Relaxed point defects in Zn3HgSe2S2 (C2)

Each is one defect in a periodic cell, named by the atoms that it adds and removes. Nearby atoms may have rearranged, and its site needn't be the most stable one. Unless it was free, the lattice is the bulk crystal's, which may come from another functional.

Zn in place of one Se atom (Hg6S12Se11Zn19, charge -2), relaxed in r2SCAN:
48
Lattice="3.7731 -8.4879 5.0688 3.7731 8.4879 5.0688 -5.0276 0 10.1477" pbc="T T T"
S 0.691 1.237 1.863
Zn 1.303 3.122 3.033
Zn 1.263 -2.782 3.696
Se -0.504 -1.227 4.424
Hg 3.656 5.605 5.068
Hg 3.541 -0.023 5.296
Se 1.774 -4.163 5.679
Se 1.607 1.723 5.68
Zn -0.178 0.154 6.525
S -1.947 1.566 6.983
S 4.338 4.184 7.11
S 4.373 -1.641 7.169
Zn 2.47 -8.324 7.64
Zn 2.416 2.943 7.639
Zn 3.163 -3.678 7.675
S 0.531 -1.493 7.999
S 0.607 4.186 8.408
Zn -1.236 -2.747 8.844
Zn 5.014 -0.093 8.833
Zn -1.242 2.782 8.805
Hg 1.352 -4.494 9.437
Se -3.114 -1.285 9.414
Se 3.211 1.468 9.443
Zn 3.901 -4.419 9.959
Hg 1.235 -0.252 10.02
Hg 1.378 5.629 10.336
Se -0.695 1.458 10.823
Se -0.905 -4.08 10.925
Se 5.478 -1.31 10.912
Zn -2.501 -0.075 11.456
Zn 3.802 2.729 11.476
Zn 3.619 -2.919 11.717
S 1.863 -1.46 12.227
S 2.04 4.106 12.254
Zn 0.06 -8.251 12.635
Zn -0.054 -2.708 12.736
Zn 0.134 2.854 12.653
S -1.682 4.226 13.056
S -1.941 -1.438 13.273
S 4.382 1.394 13.26
Zn 2.586 0.074 13.859
Se 0.724 -4.131 14.572
Se 0.64 1.451 14.586
Hg -1.311 -5.777 15.071
Se 3.091 -1.24 15.875
Zn 1.279 -2.728 16.528
Zn 1.113 2.825 16.562
S 1.764 1.259 18.197

Zn in place of one Se atom (Hg6S12Se11Zn19, charge -4), loosely relaxed in r2SCAN:
48
Lattice="3.7731 -8.4879 5.0688 3.7731 8.4879 5.0688 -5.0276 0 10.1477" pbc="T T T"
S 0.766 1.291 1.928
Zn 1.306 3.14 3.214
Zn 1.226 -2.815 3.65
Se -0.54 -1.25 4.399
Hg 3.706 0.005 5.061
Hg 2.275 4.723 5.272
Se 1.826 -4.077 5.684
Se 1.685 1.421 5.78
Zn -0.057 -0.087 6.552
S 4.569 -1.381 7.025
S 4.33 4.201 7.073
S -1.872 1.122 7.387
Zn 2.747 -2.787 7.634
Zn 2.419 2.892 7.619
Zn 2.501 -8.168 7.679
Zn -3.79 -0.058 7.813
S 0.625 -1.639 8.124
S 0.526 4.171 8.166
Zn 5.139 0.072 8.802
Zn -1.275 -2.829 8.918
Zn -1.192 2.783 8.87
Zn 3.585 -3.946 9.454
Se 3.247 1.537 9.475
Se -3.291 -1.631 9.573
Hg 1.297 -0.165 10.05
Hg 1.278 5.538 10.104
Hg 2.109 -5.641 10.414
Se -0.612 -4.206 10.824
Se -0.697 1.405 10.841
Se 5.617 -1.006 10.889
Zn 3.5 -2.429 11.227
Zn -2.568 -0.171 11.343
Zn 3.839 2.841 11.506
S 2.047 4.191 12.152
S 1.793 -1.289 12.324
Zn -0.044 -2.726 12.622
Zn 0.153 2.928 12.562
S -1.658 4.233 12.845
S -1.939 -1.499 13.194
S 4.379 1.515 13.3
Zn 2.593 0.218 13.921
Se 0.743 -4.109 14.483
Se 0.704 1.641 14.567
Hg -1.243 -5.728 15.192
Se 3.141 -1.197 15.852
Zn 1.329 -2.717 16.437
Zn 1.204 3.014 16.561
S 1.89 1.392 18.202

Zn in place of one Se atom (Hg6S12Se11Zn19, charge -1, atomic moments summing to 0.6 μB), relaxed in r2SCAN:
48
Lattice="3.7731 -8.4879 5.0688 3.7731 8.4879 5.0688 -5.0276 0 10.1477" pbc="T T T"
S 0.652 1.244 1.841
Zn 1.303 3.125 2.961
Zn 1.258 -2.789 3.739
Se -0.507 -1.226 4.416
Hg 3.524 0.1 5.111
Hg 3.652 5.589 5.09
Se 1.529 1.801 5.632
Se 1.777 -4.128 5.771
Zn -0.091 0.057 6.532
S 4.408 -1.482 7.05
S 4.351 4.19 7.133
S -1.911 1.375 7.156
Zn 2.45 -8.338 7.624
Zn 3.315 -3.488 7.58
Zn 2.422 2.948 7.619
S 0.67 -1.573 8.029
S 0.568 4.185 8.313
Zn -1.165 -2.759 8.79
Zn 5.005 -0.038 8.809
Zn -1.246 2.788 8.863
Se -3.093 -1.36 9.434
Se 3.209 1.512 9.451
Zn 3.776 -4.465 9.842
Hg 1.222 -0.195 10.01
Hg 1.447 -5.194 10.207
Hg 1.354 5.626 10.257
Se -0.879 -4.054 10.887
Se 5.454 -1.315 10.863
Se -0.709 1.463 10.855
Zn -2.536 -0.075 11.434
Zn 3.775 2.771 11.505
Zn 3.592 -2.878 11.665
S 1.854 -1.434 12.21
S 2.008 4.145 12.208
Zn 0.111 2.906 12.647
Zn -0.002 -8.348 12.699
Zn -0.049 -2.685 12.727
S -1.726 4.266 13.039
S -1.959 -1.449 13.247
S 4.384 1.419 13.268
Zn 2.577 0.091 13.846
Se 0.712 -4.121 14.557
Se 0.662 1.514 14.566
Hg -1.353 -5.734 15.061
Se 3.104 -1.226 15.847
Zn 1.283 -2.676 16.485
Zn 1.13 2.86 16.559
S 1.775 1.291 18.196

Zn in place of one Se atom (Hg6S12Se11Zn19, charge -3, atomic moments summing to 0.6 μB), loosely relaxed in r2SCAN:
48
Lattice="3.7731 -8.4879 5.0688 3.7731 8.4879 5.0688 -5.0276 0 10.1477" pbc="T T T"
S 0.75 1.297 1.894
Zn 1.366 3.18 3.05
Zn 1.218 -2.793 3.595
Se -0.511 -1.231 4.398
Hg 3.646 0.041 5.099
Hg 2.345 4.723 5.234
Se 1.794 -4.108 5.608
Se 1.639 1.5 5.79
Zn -0.035 -0.076 6.561
S 4.515 -1.414 7.035
S 4.302 4.187 7.038
S -1.86 1.225 7.248
Zn 2.75 -2.937 7.545
Zn 2.494 -8.159 7.688
Zn -3.75 0.009 7.748
Zn 2.437 2.876 7.66
S 0.664 -1.671 8.116
S 0.567 4.175 8.275
Zn 5.112 0.002 8.84
Zn -1.28 -2.792 8.878
Zn -1.206 2.763 8.862
Zn 3.675 -3.997 9.448
Se -3.275 -1.556 9.515
Se 3.258 1.515 9.501
Hg 1.338 -0.222 10.061
Hg 1.322 5.623 10.212
Hg 1.813 -5.187 10.543
Se -0.671 1.385 10.813
Se -0.763 -4.137 10.868
Se 5.547 -1.066 10.956
Zn -2.555 -0.153 11.329
Zn 3.845 2.822 11.528
Zn 3.675 -2.773 11.576
S 2.044 4.17 12.169
S 1.882 -1.398 12.28
Zn 0.149 2.895 12.556
Zn -0.05 -2.683 12.666
S -1.632 4.271 12.837
S -1.947 -1.457 13.202
S 4.438 1.586 13.372
Zn 2.651 0.197 13.848
Se 0.742 -4.119 14.485
Se 0.709 1.571 14.528
Hg -1.263 -5.75 15.127
Se 3.127 -1.18 15.825
Zn 1.311 -2.685 16.415
Zn 1.139 2.917 16.55
S 1.849 1.34 18.189

Hg in place of one S atom (Hg13S23Se24Zn36, charge +2), relaxed in r2SCAN:
96
Lattice="1.2593 8.4879 10.1427 -1.2593 8.4879 -10.1427 -12.5739 5.6586 0.01" pbc="T T T"
Zn -10.912 13.862 -8.96
Zn -5.114 11.313 -8.801
S -6.896 12.659 -8.115
Hg -13.144 15.511 -8.116
Zn -8.777 11.385 -7.593
Zn -2.914 8.324 -7.495
S -4.499 9.864 -7.056
S -10.698 12.643 -7.059
Zn -6.306 8.482 -6.4
Zn -12.528 11.3 -6.432
Se -1.76 7.194 -5.758
Se -8.084 10.01 -5.722
Hg -9.973 14.108 -5.051
Hg -3.816 11.244 -4.988
Se -5.769 7.194 -4.379
Se -12.073 10.034 -4.38
Se -5.793 12.853 -4.384
Se -12.039 15.644 -4.369
Zn -1.324 8.49 -3.7
Zn -7.594 11.319 -3.7
Zn -1.314 14.187 -3.667
Zn -7.565 16.985 -3.696
S -9.395 7.001 -3.053
S -3.11 4.172 -3.041
S -3.109 9.815 -3.022
S -9.403 12.657 -3.037
S -3.132 15.501 -3.04
S -9.398 18.291 -3.041
Zn -5.044 8.6 -2.527
Zn -11.314 11.439 -2.535
Zn -5.04 14.26 -2.532
Zn -11.314 17.075 -2.492
S -0.663 6.995 -2.028
S -6.952 9.828 -2.014
S -0.662 12.65 -2.022
S -6.951 15.485 -2.015
Zn -2.493 5.689 -1.365
Zn -8.746 8.479 -1.383
Zn -2.473 11.32 -1.334
Zn -8.755 14.15 -1.348
Se -4.286 7.205 -0.672
Se -10.531 10.034 -0.66
Se -4.296 12.84 -0.69
Se -10.572 15.665 -0.666
Hg -0.152 3.048 -0.384
Hg -6.229 5.577 -0.027
Hg -0.018 8.452 -0.008
Hg -6.289 11.264 0.01
Hg -6.296 16.907 0.004
Hg -12.565 19.675 0.038
Se -2.002 15.639 0.625
Se -2.044 4.389 0.723
Se -8.248 7.222 0.688
Se -2.008 10.021 0.691
Se -8.283 12.851 0.685
Se -8.289 18.499 0.692
Zn -3.844 14.125 1.343
Zn -3.818 8.502 1.373
Zn -10.105 11.37 1.384
Zn -10.095 16.962 1.361
S -5.625 9.832 2.03
S -11.919 12.671 2.026
S -5.622 15.49 2.026
S -11.905 18.294 2.048
Zn -1.266 11.426 2.537
Zn -7.542 14.264 2.532
Zn -1.247 5.821 2.553
Zn -7.511 8.603 2.588
S -3.171 12.663 3.043
S -3.178 7.003 3.053
S -9.417 9.877 3.067
S -9.463 15.477 3.053
Zn -4.969 5.652 3.713
Zn -4.977 11.316 3.716
Zn -11.271 14.15 3.723
Zn -11.123 8.867 4.147
Se -0.587 4.394 4.433
Se -6.759 7.197 4.404
Se -0.525 10.005 4.373
Se -6.766 12.869 4.383
Hg -2.538 8.446 5.076
Hg -2.551 14.061 5.087
Hg -8.838 16.917 5.064
Hg -8.722 11.339 5.154
Se -4.517 10.033 5.758
Se -10.805 12.841 5.76
Zn -0.064 11.329 6.367
Zn -6.323 14.152 6.426
Zn -3.773 11.434 7.604
Zn -10.036 14.27 7.578
S 0.582 9.799 8.07
S -5.696 12.655 8.116
Zn -1.264 8.513 8.774
Zn -7.47 11.281 8.78
Se -9.333 12.8 9.416
Se -3.046 10.025 9.463

Hg in place of one Se atom (Hg13S24Se23Zn36, charge +2), relaxed in r2SCAN:
96
Lattice="1.2593 8.4879 10.1427 -1.2593 8.4879 -10.1427 -12.5739 5.6586 0.01" pbc="T T T"
Zn -5.122 11.339 -8.787
Zn -11.328 14.115 -8.829
S -13.177 15.447 -8.178
S -6.903 12.674 -8.12
Zn -2.507 8.56 -7.592
Zn -8.812 11.433 -7.603
S -4.427 9.822 -7.119
S -10.734 12.658 -7.099
Zn -6.272 8.476 -6.422
Zn -12.529 11.313 -6.411
Se -1.778 7.172 -5.75
Se -8.056 10.032 -5.753
Hg -10.033 14.064 -5.086
Hg -4.126 11.009 -4.953
Se -5.778 7.201 -4.378
Se -12.048 10.026 -4.377
Se -5.778 12.902 -4.388
Se -12.072 15.687 -4.374
Zn -1.31 8.467 -3.736
Zn -7.602 11.317 -3.712
Zn -7.58 16.97 -3.708
Zn -1.212 14.427 -3.318
S -9.406 6.997 -3.053
S -9.397 12.669 -3.05
S -3.119 4.174 -3.045
S -3.092 9.831 -3.014
S -3.158 15.553 -3.029
S -9.385 18.306 -3.032
Zn -5.034 8.579 -2.504
Zn -11.316 11.443 -2.54
Zn -5.037 14.267 -2.485
Zn -11.299 17.112 -2.528
S -0.663 7.005 -2.026
S -6.942 9.83 -2.028
S -0.661 12.663 -2
S -6.953 15.487 -2.013
Zn -2.478 5.668 -1.376
Zn -8.746 8.482 -1.369
Zn -8.76 14.151 -1.352
Zn -2.493 11.355 -1.313
Se -4.283 7.178 -0.67
Se -10.547 10.031 -0.698
Se -4.306 12.851 -0.66
Se -10.572 15.687 -0.683
Hg -12.516 8.445 -0.065
Hg -6.303 5.608 -0.017
Hg -6.325 11.27 -0.004
Hg -12.573 14.133 -0.03
Hg -6.312 16.93 0.015
Hg -12.551 19.791 0.096
Se -1.994 4.317 0.664
Se -8.288 7.201 0.681
Se -2.003 10.02 0.688
Se -8.307 12.859 0.695
Se -2.02 15.683 0.687
Se -8.3 18.515 0.694
Zn -3.845 8.524 1.334
Zn -10.106 11.316 1.332
Zn -3.828 14.151 1.374
Zn -10.102 16.981 1.364
S -5.637 9.847 2.021
S -5.635 15.49 2.026
S -11.913 18.308 2.044
S -11.913 12.652 2.052
Zn -1.375 6.017 2.197
Zn -7.526 8.605 2.526
Zn -1.268 11.442 2.535
Zn -7.553 14.27 2.541
S -3.199 7.042 3.067
S -9.462 9.848 3.064
S -3.179 12.662 3.055
S -9.471 15.49 3.059
Zn -10.912 8.174 3.588
Zn -5.015 5.678 3.687
Zn -4.99 11.331 3.713
Zn -11.292 14.196 3.73
Hg -0.498 4.346 4.411
Se -6.807 7.2 4.393
Se -0.508 10.052 4.397
Se -6.798 12.864 4.387
Hg -2.517 8.531 5.067
Hg -8.728 11.256 5.117
Hg -2.54 14.092 5.079
Hg -8.792 16.933 5.073
Se -10.791 12.82 5.731
Se -4.538 10.037 5.76
Zn -0.035 11.353 6.439
Zn -6.333 14.156 6.429
Zn -3.781 11.443 7.609
Zn -10.053 14.263 7.604
S 0.594 9.821 8.103
S -5.697 12.665 8.116
Zn -1.238 8.549 8.83
Zn -7.486 11.316 8.797
Se -9.312 12.834 9.436
Se -3.058 10.041 9.477

One Hg vacancy (Hg11S24Se24Zn36, charge -2), relaxed in r2SCAN:
95
Lattice="1.2593 8.4879 10.1427 -1.2593 8.4879 -10.1427 -12.5739 5.6586 0.01" pbc="T T T"
Zn -11.443 14.228 -8.735
S -6.858 12.656 -8.127
Zn -2.435 8.7 -7.658
Zn -8.791 11.444 -7.609
S -4.427 9.846 -7.122
S -10.715 12.669 -7.098
Zn -6.227 8.519 -6.432
Zn -12.519 11.337 -6.393
Se -1.771 7.221 -5.78
Se -8.067 10.019 -5.751
Hg -3.738 11.271 -5.107
Hg -3.726 5.619 -5.033
Hg -10.087 14.083 -5.045
Se -5.768 7.196 -4.393
Se -12.078 10.032 -4.36
Se -5.765 12.845 -4.386
Se -12.075 15.696 -4.386
Zn -1.294 8.475 -3.711
Zn -7.589 11.32 -3.707
Zn -1.308 14.162 -3.737
Zn -7.593 16.986 -3.717
S -3.101 4.177 -3.029
S -9.407 7.017 -3.013
S -3.115 9.83 -3.049
S -9.403 12.644 -3.023
S -3.111 15.501 -3.04
S -9.4 18.332 -3.047
Zn -5.038 8.596 -2.52
Zn -5.025 14.268 -2.535
Zn -11.319 17.097 -2.531
Zn -11.286 11.351 -2.42
S -0.662 6.976 -2.027
S -6.969 9.822 -2.012
S -0.663 12.675 -2.021
S -6.949 15.498 -2.014
Zn -2.468 11.323 -1.359
Zn -8.884 8.592 -1.304
Zn -8.755 14.144 -1.343
Zn -2.418 5.581 -1.224
Se -4.265 7.175 -0.682
Se -4.282 12.858 -0.67
Se -10.578 15.677 -0.674
Se -10.808 9.858 -0.618
Hg -6.296 5.638 0.023
Hg 0.001 8.387 -0.001
Hg -6.308 11.275 -0.006
Hg -6.254 16.962 -0.004
Hg -12.572 19.811 0.01
Se -1.759 4.2 0.629
Se -8.299 7.199 0.681
Se -1.993 10.021 0.684
Se -8.317 12.84 0.697
Se -2.006 15.72 0.675
Se -8.288 18.513 0.681
Zn -10.158 11.233 1.241
Zn -3.686 2.939 1.314
Zn -3.82 8.487 1.349
Zn -3.791 14.184 1.365
Zn -10.106 16.984 1.364
S -11.939 7.112 1.905
S -5.626 9.835 2.026
S -11.91 12.637 2.036
S -5.631 15.498 2.025
S -11.91 18.335 2.033
Zn -1.286 5.698 2.427
Zn -7.555 8.601 2.534
Zn -1.253 11.439 2.54
Zn -7.55 14.261 2.541
S -3.171 6.987 3.033
S -9.466 9.835 3.043
S -3.173 12.675 3.06
S -9.469 15.491 3.062
Zn -11.296 8.446 3.638
Zn -4.986 5.661 3.711
Zn -4.985 11.332 3.719
Zn -11.287 14.135 3.722
Se -0.493 4.377 4.368
Se -6.809 7.185 4.394
Se -0.501 10.039 4.4
Se -6.805 12.857 4.406
Hg -8.845 11.277 5.047
Hg -2.488 8.425 5.051
Hg -8.832 16.93 5.117
Se -4.504 10.02 5.757
Se -10.802 12.879 5.788
Zn -0.012 11.271 6.521
Zn -6.341 14.18 6.451
Zn -3.758 11.439 7.617
Zn -10.137 14.355 7.666
S -5.684 12.67 8.128
S 0.629 9.938 8.253
Zn -1.127 8.569 8.745
Zn -7.516 11.352 8.791
Se -3.01 10.033 9.467
Se -9.307 12.889 9.476
